Relaxed structures from a DFT study of interstitial C at the Si core of the basal 30° Shockley partial in SiC (P63mc)

They can include metastable forms and reference structures, such as a clean host or a free molecule. Learned potentials proposed many of the starting structures, and made any amorphous part.

The defect in the perfect supercell (C449Si448, charge +2), relaxed in r2SCAN:
897
Lattice="18.6574 -20.1532 -1.5388 18.6574 20.1532 1.5388 0 0 12.3107" pbc="T T T"
Si 17.734 -17.588 0
C 17.759 -15.717 0
Si 15.978 -15.096 0
Si 21.323 -15.104 0
C 15.988 -13.218 0
C 21.322 -13.225 0
Si 14.208 -12.587 0
Si 19.545 -12.586 0
Si 24.879 -12.593 0
C 14.214 -10.697 0
C 19.546 -10.698 0
C 24.876 -10.702 0
Si 10.661 -10.078 0
Si 15.991 -10.071 0
Si 21.323 -10.073 0
Si 26.654 -10.077 0
C 10.664 -8.19 0
C 15.993 -8.186 0
C 21.323 -8.188 0
C 26.653 -8.19 0
Si 7.117 -7.569 -0.001
Si 12.441 -7.557 0
Si 17.77 -7.554 0
Si 23.1 -7.556 0
Si 28.429 -7.559 0
C 7.122 -5.673 -0.002
C 12.443 -5.663 0
C 17.77 -5.662 0
C 23.1 -5.663 0
C 28.43 -5.664 0
Si 5.352 -5.063 -0.003
Si 10.669 -5.042 0
Si 15.995 -5.037 0
Si 21.323 -5.038 0
Si 26.651 -5.04 0
Si 31.979 -5.044 0
C 5.356 -3.168 -0.003
C 10.668 -3.153 0
C 15.994 -3.15 0
C 21.323 -3.151 0
C 26.651 -3.152 0
C 31.981 -3.151 0
Si 3.593 -2.564 -0.011
Si 8.898 -2.524 -0.002
Si 14.22 -2.519 0
Si 19.546 -2.519 0
Si 24.873 -2.52 0
Si 30.197 -2.521 0
C 3.604 -0.649 -0.03
C 8.893 -0.628 -0.002
C 14.217 -0.625 0
C 19.545 -0.625 0
C 24.872 -0.626 0
C 30.194 -0.625 -0.001
C 35.46 -0.628 -0.025
Si 10.672 -0.001 -0.001
Si 15.995 -0.001 0
Si 21.321 -0.002 0
Si 26.645 -0.002 0
C 15.098 -15.732 1.54
C 20.431 -15.738 1.537
Si 18.653 -15.097 1.542
C 13.323 -13.223 1.539
C 18.656 -13.219 1.54
C 23.988 -13.227 1.539
Si 16.876 -12.585 1.539
Si 22.213 -12.59 1.539
C 11.549 -10.7 1.539
C 16.88 -10.696 1.539
C 22.211 -10.7 1.539
Si 13.325 -10.073 1.539
Si 18.657 -10.071 1.539
Si 23.989 -10.075 1.539
C 8.001 -8.195 1.539
C 13.328 -8.187 1.539
C 18.658 -8.186 1.539
C 23.988 -8.189 1.539
C 29.319 -8.189 1.539
Si 9.779 -7.562 1.539
Si 15.105 -7.554 1.539
Si 20.435 -7.555 1.539
Si 25.765 -7.558 1.539
C 9.781 -5.667 1.539
C 15.106 -5.662 1.539
C 20.435 -5.662 1.539
C 25.765 -5.664 1.539
C 31.095 -5.664 1.539
Si 8.009 -5.049 1.539
Si 13.331 -5.039 1.539
Si 18.659 -5.037 1.539
Si 23.987 -5.039 1.539
Si 29.314 -5.041 1.539
C 8.009 -3.157 1.539
C 13.331 -3.151 1.539
C 18.658 -3.15 1.539
C 23.987 -3.151 1.539
C 29.316 -3.151 1.539
Si 6.242 -2.533 1.539
Si 11.558 -2.521 1.539
Si 16.883 -2.519 1.539
Si 22.21 -2.52 1.539
Si 27.535 -2.521 1.539
Si 32.858 -2.521 1.539
C 1.342 -0.958 1.538
C 6.236 -0.632 1.539
C 11.554 -0.626 1.539
C 16.881 -0.625 1.539
C 22.209 -0.626 1.539
C 27.535 -0.626 1.539
C 32.848 -0.623 1.539
C 0.324 -0.216 1.54
Si 2.948 0.041 1.538
Si 8.019 -0.002 1.539
Si 13.333 -0.001 1.539
Si 18.658 -0.002 1.539
Si 23.983 -0.002 1.539
Si 29.305 0 1.539
Si 34.596 0.016 1.539
C 2.662 1.873 1.539
C 8.001 1.886 1.539
C 13.328 1.887 1.539
C 18.657 1.887 1.539
C 23.985 1.886 1.539
C 29.312 1.888 1.539
C 34.638 1.896 1.539
Si 4.466 2.536 1.539
Si 9.782 2.52 1.539
Si 15.106 2.518 1.539
Si 20.433 2.517 1.539
Si 25.759 2.517 1.539
Si 31.082 2.524 1.539
C 4.441 4.416 1.539
C 9.774 4.413 1.539
C 15.104 4.413 1.539
C 20.433 4.412 1.539
C 25.763 4.412 1.539
C 31.091 4.416 1.539
Si 8.001 5.04 1.539
Si 13.328 5.036 1.539
Si 18.657 5.034 1.539
Si 23.985 5.034 1.539
Si 29.311 5.039 1.539
C 7.996 6.926 1.539
C 13.326 6.925 1.539
C 18.657 6.924 1.539
C 23.988 6.923 1.538
C 29.317 6.926 1.539
Si 22.211 7.55 1.538
Si 11.551 7.556 1.539
Si 16.88 7.552 1.539
Si 27.539 7.555 1.539
C 16.88 9.449 1.539
C 22.213 9.446 1.538
C 27.543 9.449 1.538
C 11.55 9.451 1.539
Si 13.326 10.072 1.539
Si 18.657 10.064 1.538
Si 23.992 10.062 1.536
C 13.327 11.964 1.539
C 18.658 11.957 1.538
C 23.996 11.951 1.534
Si 15.101 12.589 1.539
Si 20.439 12.57 1.535
C 15.104 14.49 1.539
C 20.442 14.47 1.537
Si 18.658 15.068 1.53
C 18.665 16.987 1.538
Si 16.869 17.619 1.537
C 18.628 -18.187 1.569
Si 20.438 -17.62 1.554
Si 17.735 -17.576 3.12
C 17.757 -15.708 3.088
Si 15.975 -15.094 3.081
Si 21.325 -15.107 3.079
C 15.987 -13.216 3.078
C 21.321 -13.225 3.077
Si 14.208 -12.586 3.078
Si 19.546 -12.585 3.079
Si 24.879 -12.593 3.078
C 14.214 -10.696 3.078
C 19.546 -10.697 3.078
C 24.876 -10.702 3.078
Si 10.661 -10.078 3.078
Si 15.991 -10.071 3.078
Si 21.324 -10.073 3.078
Si 26.654 -10.077 3.078
C 10.664 -8.19 3.078
C 15.993 -8.186 3.078
C 21.323 -8.188 3.078
C 26.653 -8.19 3.078
Si 7.117 -7.569 3.079
Si 12.441 -7.557 3.078
Si 17.77 -7.554 3.078
Si 23.1 -7.556 3.078
Si 28.429 -7.559 3.078
C 7.122 -5.673 3.08
C 12.443 -5.663 3.078
C 17.77 -5.661 3.078
C 23.1 -5.663 3.078
C 28.43 -5.664 3.078
Si 5.352 -5.063 3.08
Si 10.669 -5.042 3.078
Si 15.995 -5.037 3.078
Si 21.323 -5.038 3.078
Si 26.651 -5.04 3.078
Si 31.979 -5.043 3.078
C 5.356 -3.168 3.08
C 10.668 -3.153 3.078
C 21.323 -3.151 3.078
C 26.651 -3.152 3.078
C 31.981 -3.151 3.078
C 15.994 -3.15 3.078
Si 3.593 -2.564 3.089
Si 8.898 -2.524 3.079
Si 14.22 -2.519 3.078
Si 19.546 -2.519 3.078
Si 24.873 -2.52 3.078
Si 30.197 -2.521 3.078
C 3.603 -0.649 3.108
C 8.893 -0.628 3.08
C 14.217 -0.625 3.078
C 19.545 -0.625 3.078
C 24.872 -0.626 3.078
C 30.194 -0.625 3.079
C 35.46 -0.627 3.103
Si 5.392 -0.001 3.095
Si 10.672 -0.001 3.079
Si 15.995 -0.001 3.078
Si 21.321 -0.002 3.078
Si 26.645 -0.002 3.078
Si 31.958 0.003 3.081
C 5.336 1.884 3.079
C 10.664 1.887 3.078
C 15.992 1.887 3.078
C 21.321 1.886 3.078
C 26.649 1.887 3.078
C 31.974 1.89 3.079
Si 7.122 2.523 3.079
Si 12.443 2.519 3.078
Si 17.77 2.517 3.078
Si 23.096 2.517 3.078
Si 28.421 2.52 3.078
Si 33.74 2.533 3.083
C 7.108 4.413 3.078
C 12.439 4.413 3.078
C 17.768 4.412 3.078
C 23.098 4.411 3.078
C 28.427 4.413 3.078
Si 5.336 5.043 3.081
Si 10.665 5.038 3.078
Si 15.992 5.035 3.078
Si 21.321 5.033 3.078
Si 26.648 5.036 3.078
Si 31.973 5.045 3.078
C 10.662 6.926 3.078
C 15.991 6.925 3.078
C 21.322 6.923 3.078
C 26.652 6.924 3.078
Si 19.545 7.55 3.078
Si 8.886 7.558 3.078
Si 14.215 7.554 3.078
Si 24.875 7.551 3.078
Si 30.202 7.56 3.078
C 19.547 9.447 3.078
C 24.878 9.446 3.078
C 8.884 9.451 3.078
C 14.214 9.45 3.078
Si 10.661 10.074 3.078
Si 15.991 10.068 3.078
Si 21.325 10.061 3.078
Si 26.655 10.069 3.078
C 15.991 11.961 3.078
C 21.329 11.954 3.078
Si 12.436 12.592 3.078
Si 17.767 12.577 3.078
Si 23.119 12.562 3.078
C 23.137 14.449 3.078
C 17.769 14.481 3.078
Si 21.371 15.023 3.078
Si 15.987 15.104 3.078
C 21.407 16.895 3.078
C 15.991 17.007 3.078
Si 19.63 17.333 3.077
Si 37.113 0.146 3.3
C 18.649 -18.256 4.621
Si 20.432 -17.623 4.622
C 15.095 -15.731 4.619
C 20.43 -15.735 4.616
Si 18.656 -15.094 4.624
C 13.323 -13.222 4.617
C 18.657 -13.216 4.619
C 23.988 -13.227 4.616
Si 16.877 -12.584 4.618
Si 22.213 -12.591 4.617
C 11.549 -10.7 4.617
C 16.88 -10.695 4.617
C 22.211 -10.7 4.616
Si 13.325 -10.073 4.617
Si 18.657 -10.07 4.617
Si 23.989 -10.075 4.617
C 8.001 -8.193 4.619
C 13.328 -8.187 4.617
C 18.658 -8.186 4.617
C 23.988 -8.189 4.617
C 29.318 -8.19 4.617
Si 9.778 -7.561 4.618
Si 15.105 -7.554 4.617
Si 20.435 -7.554 4.617
Si 25.765 -7.558 4.617
C 9.78 -5.666 4.618
C 15.106 -5.662 4.617
C 20.435 -5.662 4.617
C 25.765 -5.664 4.617
C 31.095 -5.664 4.617
Si 8.008 -5.047 4.619
Si 13.331 -5.039 4.617
Si 18.659 -5.037 4.617
Si 23.987 -5.039 4.617
Si 29.314 -5.042 4.617
C 8.007 -3.156 4.619
C 13.331 -3.151 4.617
C 18.658 -3.15 4.617
C 23.987 -3.151 4.617
C 29.316 -3.152 4.617
Si 6.239 -2.531 4.623
Si 11.558 -2.521 4.617
Si 16.883 -2.519 4.617
Si 22.209 -2.52 4.617
Si 27.535 -2.521 4.617
Si 32.861 -2.525 4.619
C 0.871 -0.611 4.607
C 6.238 -0.633 4.629
C 11.554 -0.626 4.618
C 16.881 -0.625 4.617
C 22.209 -0.626 4.617
C 27.534 -0.626 4.617
C 32.841 -0.626 4.626
Si 2.669 0.01 4.622
Si 8.018 -0.001 4.622
Si 13.333 -0.001 4.617
Si 18.658 -0.001 4.617
Si 23.983 -0.002 4.616
Si 29.304 0 4.618
C 2.664 1.888 4.617
C 8 1.886 4.618
C 13.328 1.887 4.617
C 18.657 1.887 4.617
C 23.985 1.886 4.617
C 29.311 1.888 4.617
C 34.634 1.898 4.625
Si 4.451 2.524 4.62
Si 9.781 2.52 4.617
Si 15.106 2.518 4.617
Si 20.433 2.517 4.617
Si 25.759 2.518 4.617
Si 31.081 2.524 4.618
C 4.441 4.413 4.616
C 9.774 4.413 4.617
C 15.104 4.413 4.617
C 20.433 4.412 4.617
C 25.762 4.412 4.617
C 31.09 4.416 4.617
Si 8 5.04 4.618
Si 13.328 5.036 4.617
Si 18.657 5.034 4.617
Si 23.985 5.034 4.617
Si 29.311 5.04 4.617
C 7.996 6.926 4.617
C 13.326 6.925 4.617
C 18.657 6.924 4.617
C 23.988 6.923 4.617
C 29.316 6.927 4.617
Si 22.211 7.549 4.617
Si 11.551 7.556 4.617
Si 16.88 7.552 4.617
Si 27.539 7.555 4.617
C 16.88 9.449 4.617
C 22.213 9.446 4.618
C 27.543 9.45 4.617
C 11.55 9.451 4.617
Si 13.326 10.072 4.617
Si 18.657 10.064 4.617
Si 23.992 10.062 4.619
C 13.327 11.964 4.617
C 18.658 11.957 4.617
C 23.996 11.951 4.621
Si 15.101 12.589 4.617
Si 20.439 12.57 4.62
C 15.104 14.49 4.617
C 20.442 14.47 4.618
Si 18.658 15.068 4.625
C 18.665 16.987 4.618
Si 16.869 17.619 4.619
Si 34.587 0.01 4.658
Si 17.754 -17.617 6.156
C 17.763 -15.729 6.156
Si 15.983 -15.101 6.156
Si 21.325 -15.107 6.155
C 15.989 -13.22 6.156
C 21.322 -13.224 6.155
Si 14.21 -12.588 6.156
Si 19.547 -12.583 6.155
Si 24.878 -12.594 6.155
C 14.215 -10.697 6.156
C 19.547 -10.695 6.155
C 24.876 -10.702 6.155
Si 10.662 -10.077 6.156
Si 15.991 -10.07 6.155
Si 21.324 -10.072 6.155
Si 26.654 -10.077 6.155
C 10.664 -8.189 6.156
C 15.993 -8.186 6.155
C 21.324 -8.187 6.155
C 26.653 -8.19 6.155
Si 7.112 -7.564 6.156
Si 12.441 -7.556 6.156
Si 17.77 -7.553 6.155
Si 23.1 -7.556 6.155
Si 28.429 -7.559 6.155
C 7.112 -5.666 6.155
C 12.442 -5.663 6.156
C 17.771 -5.661 6.155
C 23.1 -5.663 6.155
C 28.429 -5.664 6.155
Si 5.338 -5.047 6.156
Si 10.669 -5.041 6.156
Si 15.995 -5.037 6.155
Si 21.323 -5.038 6.155
Si 26.651 -5.041 6.155
Si 31.979 -5.044 6.156
C 5.334 -3.154 6.155
C 10.668 -3.152 6.157
C 21.323 -3.151 6.155
C 26.651 -3.152 6.155
C 31.981 -3.152 6.156
C 15.995 -3.15 6.156
Si 3.562 -2.524 6.158
Si 8.896 -2.523 6.158
Si 14.22 -2.519 6.156
Si 19.546 -2.519 6.155
Si 24.872 -2.52 6.155
Si 30.198 -2.522 6.156
C 3.549 -0.626 6.152
C 8.892 -0.627 6.159
C 14.218 -0.625 6.155
C 19.545 -0.625 6.155
C 24.872 -0.626 6.155
C 30.192 -0.626 6.158
C 35.527 -0.622 6.16
Si 5.338 -0.001 6.158
Si 10.671 -0.001 6.157
Si 15.995 -0.001 6.155
Si 21.321 -0.002 6.155
Si 26.644 -0.002 6.155
Si 31.956 0.003 6.164
Si 37.299 0.011 6.18
C 5.331 1.885 6.155
C 10.664 1.887 6.156
C 15.993 1.887 6.155
C 21.321 1.886 6.155
C 26.648 1.887 6.155
C 31.971 1.891 6.158
Si 7.114 2.52 6.156
Si 12.443 2.519 6.156
Si 17.77 2.517 6.155
Si 23.096 2.517 6.155
Si 28.419 2.52 6.155
Si 33.737 2.534 6.163
C 7.107 4.412 6.155
C 12.439 4.413 6.156
C 17.768 4.412 6.155
C 23.098 4.411 6.155
C 28.426 4.414 6.155
Si 5.334 5.041 6.156
Si 10.664 5.038 6.156
Si 15.992 5.035 6.156
Si 21.321 5.033 6.156
Si 26.648 5.036 6.156
Si 31.972 5.046 6.157
C 10.661 6.926 6.156
C 15.992 6.925 6.156
C 21.322 6.923 6.156
C 26.652 6.924 6.156
Si 8.886 7.558 6.156
Si 14.215 7.555 6.156
Si 19.546 7.551 6.156
Si 24.875 7.551 6.157
Si 30.202 7.56 6.156
C 19.547 9.448 6.156
C 24.879 9.446 6.158
C 8.884 9.451 6.155
C 14.215 9.451 6.155
Si 10.661 10.074 6.156
Si 15.991 10.069 6.156
Si 21.325 10.064 6.157
Si 26.655 10.071 6.157
C 15.991 11.962 6.156
C 21.326 11.956 6.158
Si 12.436 12.592 6.156
Si 17.768 12.581 6.158
Si 23.105 12.583 6.156
C 17.768 14.483 6.161
C 23.105 14.484 6.155
Si 15.986 15.105 6.158
Si 21.329 15.098 6.158
C 15.993 17 6.156
C 21.325 17.002 6.154
Si 19.549 17.627 6.158
C 18.649 -18.256 7.69
Si 20.432 -17.623 7.689
C 15.095 -15.731 7.693
C 20.43 -15.735 7.695
Si 18.656 -15.094 7.687
C 13.323 -13.223 7.694
C 18.657 -13.216 7.692
C 23.988 -13.227 7.694
Si 16.877 -12.584 7.693
Si 22.213 -12.591 7.694
C 11.55 -10.7 7.694
C 16.88 -10.695 7.694
C 22.211 -10.7 7.694
Si 13.326 -10.073 7.694
Si 18.657 -10.07 7.694
Si 23.989 -10.075 7.694
C 7.999 -8.191 7.694
C 13.329 -8.187 7.694
C 18.658 -8.186 7.694
C 23.988 -8.189 7.694
C 29.318 -8.19 7.694
Si 9.777 -7.56 7.694
Si 15.105 -7.554 7.694
Si 20.435 -7.554 7.694
Si 25.765 -7.558 7.694
C 9.777 -5.664 7.694
C 15.107 -5.662 7.694
C 20.435 -5.662 7.694
C 25.765 -5.664 7.694
C 31.094 -5.665 7.694
Si 8.003 -5.044 7.694
Si 13.332 -5.039 7.694
Si 18.659 -5.037 7.694
Si 23.987 -5.039 7.694
Si 29.314 -5.042 7.694
C 8 -3.153 7.694
C 13.331 -3.151 7.694
C 18.659 -3.15 7.694
C 23.987 -3.152 7.694
C 29.315 -3.153 7.694
Si 6.228 -2.524 7.694
Si 11.558 -2.52 7.694
Si 16.883 -2.519 7.694
Si 22.209 -2.52 7.694
Si 27.535 -2.521 7.694
Si 32.864 -2.521 7.694
C 0.888 -0.624 7.694
C 6.219 -0.628 7.694
C 11.556 -0.626 7.694
C 16.881 -0.625 7.694
C 22.209 -0.626 7.694
C 27.532 -0.626 7.694
C 32.861 -0.623 7.694
Si 2.669 0.004 7.694
Si 8.004 -0.002 7.694
Si 13.333 -0.001 7.694
Si 18.658 -0.002 7.694
Si 23.983 -0.002 7.694
Si 29.3 0 7.694
Si 34.628 0.007 7.694
C 2.663 1.889 7.694
C 7.997 1.886 7.694
C 13.329 1.887 7.694
C 18.657 1.887 7.694
C 23.985 1.886 7.694
C 29.308 1.888 7.694
C 34.639 1.895 7.694
Si 4.446 2.523 7.694
Si 9.779 2.519 7.694
Si 15.106 2.518 7.694
Si 20.433 2.517 7.694
Si 25.759 2.518 7.694
Si 31.077 2.525 7.694
C 4.441 4.413 7.694
C 9.773 4.413 7.694
C 15.104 4.413 7.694
C 20.433 4.412 7.694
C 25.762 4.412 7.694
C 31.088 4.417 7.694
Si 7.999 5.039 7.694
Si 13.328 5.037 7.694
Si 18.657 5.034 7.694
Si 23.985 5.034 7.695
Si 29.309 5.04 7.694
C 7.996 6.925 7.694
C 13.327 6.926 7.694
C 18.657 6.924 7.694
C 23.987 6.923 7.695
C 29.316 6.927 7.694
Si 11.551 7.556 7.694
Si 16.88 7.553 7.694
Si 22.211 7.551 7.695
Si 27.539 7.556 7.695
C 22.213 9.447 7.695
C 11.55 9.451 7.694
C 16.881 9.45 7.694
C 27.543 9.45 7.695
Si 13.326 10.073 7.694
Si 18.658 10.068 7.695
Si 23.99 10.068 7.695
C 13.326 11.963 7.694
C 18.659 11.961 7.695
C 23.991 11.96 7.695
Si 15.101 12.59 7.695
Si 20.437 12.585 7.695
C 15.103 14.489 7.695
C 20.436 14.488 7.694
Si 18.66 15.106 7.697
C 18.658 17.006 7.691
Si 16.875 17.63 7.697
Si 17.735 -17.576 9.191
C 17.757 -15.708 9.223
Si 15.975 -15.094 9.23
Si 21.325 -15.107 9.231
C 15.987 -13.216 9.233
C 21.322 -13.225 9.234
Si 14.208 -12.586 9.233
Si 19.546 -12.585 9.232
Si 24.879 -12.593 9.232
C 14.214 -10.696 9.233
C 19.546 -10.697 9.233
C 24.876 -10.702 9.233
Si 10.662 -10.077 9.233
Si 15.991 -10.071 9.233
Si 21.324 -10.073 9.233
Si 26.654 -10.077 9.233
C 10.664 -8.19 9.232
C 15.993 -8.186 9.233
C 21.323 -8.188 9.233
C 26.653 -8.19 9.233
Si 7.112 -7.564 9.233
Si 12.441 -7.557 9.233
Si 17.77 -7.554 9.233
Si 23.1 -7.556 9.233
Si 28.429 -7.559 9.233
C 7.112 -5.666 9.233
C 12.442 -5.663 9.233
C 17.771 -5.661 9.233
C 23.1 -5.663 9.233
C 28.429 -5.664 9.233
Si 5.338 -5.047 9.232
Si 10.669 -5.041 9.232
Si 15.995 -5.037 9.233
Si 21.323 -5.038 9.233
Si 26.651 -5.041 9.233
Si 31.979 -5.044 9.232
C 5.334 -3.154 9.233
C 10.668 -3.152 9.232
C 21.323 -3.151 9.233
C 26.651 -3.152 9.233
C 31.981 -3.152 9.232
C 15.995 -3.15 9.233
Si 3.562 -2.524 9.23
Si 8.896 -2.523 9.231
Si 14.22 -2.519 9.233
Si 19.546 -2.519 9.233
Si 24.872 -2.52 9.233
Si 30.198 -2.522 9.233
C 3.549 -0.626 9.236
C 8.892 -0.627 9.229
C 14.218 -0.625 9.233
C 19.545 -0.625 9.233
C 24.872 -0.626 9.233
C 30.192 -0.626 9.231
C 35.527 -0.622 9.229
Si 5.338 -0.001 9.23
Si 10.672 -0.001 9.231
Si 15.995 -0.001 9.233
Si 21.321 -0.002 9.233
Si 26.644 -0.002 9.233
Si 31.956 0.003 9.225
Si 37.3 0.011 9.209
C 5.331 1.885 9.233
C 10.664 1.887 9.232
C 15.993 1.887 9.233
C 21.321 1.886 9.233
C 26.648 1.887 9.233
C 31.971 1.891 9.231
Si 7.114 2.52 9.232
Si 12.443 2.519 9.233
Si 17.77 2.517 9.233
Si 23.096 2.517 9.233
Si 28.419 2.52 9.233
Si 33.737 2.534 9.226
C 7.107 4.412 9.233
C 12.439 4.413 9.233
C 17.768 4.412 9.233
C 23.098 4.411 9.233
C 28.426 4.414 9.233
Si 5.334 5.041 9.232
Si 10.664 5.038 9.233
Si 15.992 5.035 9.233
Si 21.321 5.033 9.233
Si 26.648 5.036 9.233
Si 31.972 5.046 9.232
C 10.661 6.926 9.233
C 15.992 6.925 9.233
C 21.322 6.923 9.233
C 26.652 6.924 9.233
Si 8.886 7.558 9.233
Si 14.216 7.555 9.233
Si 19.546 7.552 9.233
Si 24.875 7.553 9.233
Si 30.202 7.56 9.233
C 19.547 9.449 9.233
C 24.878 9.449 9.233
C 8.884 9.451 9.233
C 14.215 9.451 9.233
Si 10.661 10.074 9.233
Si 15.992 10.071 9.233
Si 21.324 10.068 9.233
Si 26.655 10.072 9.233
C 15.993 11.964 9.233
C 21.325 11.961 9.233
Si 12.436 12.592 9.233
Si 17.769 12.589 9.233
Si 23.104 12.588 9.233
C 17.77 14.491 9.233
C 23.102 14.487 9.233
Si 15.989 15.108 9.233
Si 21.328 15.106 9.233
C 15.99 17.003 9.233
C 21.324 17.002 9.233
Si 19.549 17.628 9.233
C 18.629 -18.187 10.742
Si 34.587 0.01 10.731
Si 20.438 -17.62 10.756
C 15.098 -15.732 10.771
C 20.431 -15.738 10.774
Si 18.653 -15.097 10.769
C 13.323 -13.223 10.772
C 18.656 -13.219 10.771
C 23.988 -13.227 10.772
Si 16.876 -12.585 10.772
Si 22.213 -12.59 10.771
C 11.55 -10.7 10.772
C 16.88 -10.696 10.772
C 22.211 -10.7 10.772
Si 13.325 -10.073 10.772
Si 18.657 -10.071 10.772
Si 23.989 -10.075 10.772
C 8.001 -8.193 10.77
C 13.328 -8.187 10.772
C 18.658 -8.186 10.772
C 23.988 -8.189 10.772
C 29.318 -8.19 10.772
Si 9.778 -7.561 10.771
Si 15.105 -7.554 10.772
Si 20.435 -7.555 10.772
Si 25.765 -7.558 10.772
C 9.78 -5.666 10.771
C 15.106 -5.662 10.772
C 20.435 -5.662 10.772
C 25.765 -5.664 10.772
C 31.095 -5.664 10.772
Si 8.008 -5.047 10.77
Si 13.331 -5.039 10.772
Si 18.659 -5.037 10.772
Si 23.987 -5.039 10.772
Si 29.314 -5.042 10.772
C 8.007 -3.156 10.77
C 13.331 -3.151 10.772
C 18.658 -3.15 10.772
C 23.987 -3.152 10.772
C 29.316 -3.152 10.772
Si 6.239 -2.531 10.765
Si 11.558 -2.521 10.771
Si 16.883 -2.519 10.772
Si 22.209 -2.52 10.772
Si 27.535 -2.521 10.772
Si 32.861 -2.525 10.77
C 0.872 -0.611 10.782
C 6.238 -0.633 10.759
C 11.554 -0.626 10.771
C 16.881 -0.625 10.772
C 22.209 -0.626 10.772
C 27.534 -0.626 10.772
C 32.841 -0.626 10.763
Si 2.669 0.01 10.767
Si 8.018 -0.001 10.766
Si 13.333 -0.001 10.771
Si 18.658 -0.002 10.772
Si 23.983 -0.002 10.772
Si 29.304 0 10.771
C 2.664 1.888 10.771
C 8 1.886 10.771
C 13.328 1.887 10.772
C 18.657 1.887 10.772
C 23.985 1.886 10.772
C 29.311 1.888 10.772
C 34.634 1.897 10.764
Si 4.451 2.524 10.768
Si 9.781 2.52 10.771
Si 15.106 2.518 10.772
Si 20.433 2.517 10.772
Si 25.759 2.518 10.772
Si 31.081 2.525 10.771
C 4.441 4.413 10.772
C 9.774 4.413 10.772
C 15.104 4.413 10.772
C 20.433 4.412 10.772
C 25.762 4.412 10.772
C 31.09 4.416 10.772
Si 8 5.04 10.771
Si 13.328 5.037 10.772
Si 18.657 5.034 10.772
Si 23.985 5.034 10.772
Si 29.311 5.04 10.772
C 7.996 6.926 10.772
C 13.327 6.926 10.772
C 18.657 6.924 10.772
C 23.987 6.923 10.771
C 29.316 6.927 10.772
Si 11.551 7.556 10.772
Si 16.88 7.553 10.772
Si 22.211 7.551 10.771
Si 27.539 7.556 10.772
C 22.213 9.447 10.771
C 27.543 9.45 10.771
C 11.55 9.451 10.772
C 16.881 9.45 10.772
Si 13.326 10.073 10.772
Si 18.658 10.068 10.771
Si 23.99 10.068 10.771
C 13.326 11.963 10.772
C 18.659 11.961 10.771
C 23.991 11.96 10.771
Si 15.101 12.589 10.771
Si 20.437 12.585 10.771
C 15.103 14.489 10.771
C 20.436 14.488 10.771
Si 18.66 15.106 10.77
C 18.658 17.006 10.775
Si 16.875 17.63 10.769
Si 37.113 0.146 12.089
Si 5.392 -0.001 12.293
Si 31.958 0.003 12.308
C 5.337 1.884 12.309
C 10.664 1.887 12.31
C 15.992 1.887 12.311
C 21.321 1.886 12.311
C 26.649 1.887 12.311
C 31.974 1.89 12.31
Si 7.122 2.523 12.309
Si 12.443 2.519 12.311
Si 17.769 2.517 12.311
Si 23.096 2.517 12.311
Si 28.421 2.52 12.311
Si 33.74 2.533 12.306
C 7.108 4.413 12.311
C 12.439 4.413 12.311
C 17.768 4.412 12.311
C 23.098 4.411 12.311
C 28.427 4.413 12.311
Si 5.336 5.043 12.308
Si 10.665 5.038 12.311
Si 15.992 5.035 12.311
Si 21.321 5.033 12.311
Si 26.648 5.036 12.311
Si 31.973 5.045 12.31
C 10.662 6.926 12.311
C 15.992 6.925 12.311
C 21.322 6.923 12.31
C 26.652 6.924 12.311
Si 8.886 7.558 12.311
Si 14.215 7.555 12.311
Si 19.545 7.551 12.31
Si 24.875 7.551 12.31
Si 30.202 7.56 12.311
C 19.547 9.448 12.31
C 24.879 9.446 12.309
C 8.884 9.451 12.311
C 14.215 9.451 12.311
Si 10.661 10.074 12.311
Si 15.991 10.069 12.311
Si 21.325 10.064 12.309
Si 26.655 10.07 12.31
C 15.991 11.962 12.311
C 21.326 11.956 12.308
Si 12.436 12.592 12.311
Si 17.768 12.581 12.308
Si 23.105 12.583 12.31
C 17.768 14.483 12.305
C 23.105 14.484 12.311
Si 15.986 15.104 12.308
Si 21.329 15.098 12.308
C 15.993 17 12.31
C 21.325 17.002 12.312
Si 19.549 17.627 12.308
